Relaxed structures: P-3m1 MgBe2N2(0001) on P63/mmc WSe2(0001)

4 cells of MgBe2N2(0001) on 3 of WSe2(0001), with [2-1-10] along [1-100]; the film is strained by −2.7% and −2.7% in the plane and +1.0% along its normal. The learned potential PET-MAD placed the film on the substrate, for up to three pairs of terminations. DFT then relaxed up to 6 Å on each side of the interface, with the rest of the substrate held and the rest of the film rigid, and the same atoms of each slab alone.

The strained slab of P-3m1 MgBe2N2(0001) alone (32 Be, 16 Mg and 32 N atoms), relaxed in r2SCAN+rVV10:
80
Lattice="0 5.7146 0 -4.949 -2.8573 0 0 0 32" pbc="T T F"
Be -4.883 -0.016 6.543
Be -2.408 1.413 6.543
Be -4.883 2.841 6.544
Be -2.408 4.27 6.543
N -4.058 -1.444 6.899
N -1.584 -0.016 6.899
N -4.058 1.412 6.899
N -1.583 2.841 6.899
Mg -3.233 -0.016 8.354
Mg -0.759 1.413 8.354
Mg -3.233 2.842 8.353
Mg -0.759 4.27 8.354
N -4.883 -0.016 9.767
N -2.408 1.413 9.767
N -4.883 2.842 9.767
N -2.408 4.27 9.767
Be -4.058 -1.444 10.241
Be -1.583 -0.015 10.241
Be -4.058 1.413 10.241
Be -1.583 2.842 10.241
Be -4.883 -0.015 11.567
Be -2.408 1.413 11.567
Be -4.883 2.842 11.567
Be -2.408 4.271 11.567
N -4.059 -1.444 12.043
N -1.584 -0.015 12.043
N -4.059 1.413 12.043
N -1.584 2.842 12.043
Mg -3.233 -0.016 13.448
Mg -0.759 1.413 13.448
Mg -3.233 2.842 13.448
Mg -0.759 4.27 13.448
N -4.883 -0.015 14.855
N -2.408 1.414 14.855
N -4.883 2.843 14.855
N -2.408 4.271 14.855
Be -4.058 -1.443 15.33
Be -1.584 -0.014 15.33
Be -4.058 1.414 15.33
Be -1.584 2.843 15.33
Be -4.883 -0.015 16.669
Be -2.408 1.413 16.669
Be -4.883 2.842 16.669
Be -2.408 4.271 16.669
N -4.059 -1.444 17.145
N -1.584 -0.015 17.145
N -4.059 1.413 17.145
N -1.584 2.842 17.145
Mg -3.233 -0.016 18.55
Mg -0.759 1.413 18.55
Mg -3.233 2.842 18.55
Mg -0.759 4.27 18.55
N -4.883 -0.015 19.957
N -2.408 1.414 19.957
N -4.883 2.843 19.957
N -2.408 4.271 19.957
Be -4.058 -1.443 20.432
Be -1.584 -0.014 20.432
Be -4.058 1.414 20.432
Be -1.584 2.843 20.432
Be -4.882 -0.015 21.755
Be -2.407 1.414 21.755
Be -4.882 2.843 21.755
Be -2.407 4.271 21.755
N -4.057 -1.444 22.223
N -1.583 -0.015 22.223
N -4.057 1.414 22.223
N -1.583 2.842 22.223
Mg -3.231 -0.015 23.632
Mg -0.756 1.414 23.632
Mg -3.231 2.843 23.632
Mg -0.756 4.271 23.632
N -4.882 -0.014 25.083
N -2.407 1.415 25.083
N -4.882 2.843 25.083
N -2.407 4.272 25.083
Be -4.057 -1.443 25.439
Be -1.583 -0.014 25.439
Be -4.057 1.415 25.439
Be -1.583 2.843 25.439
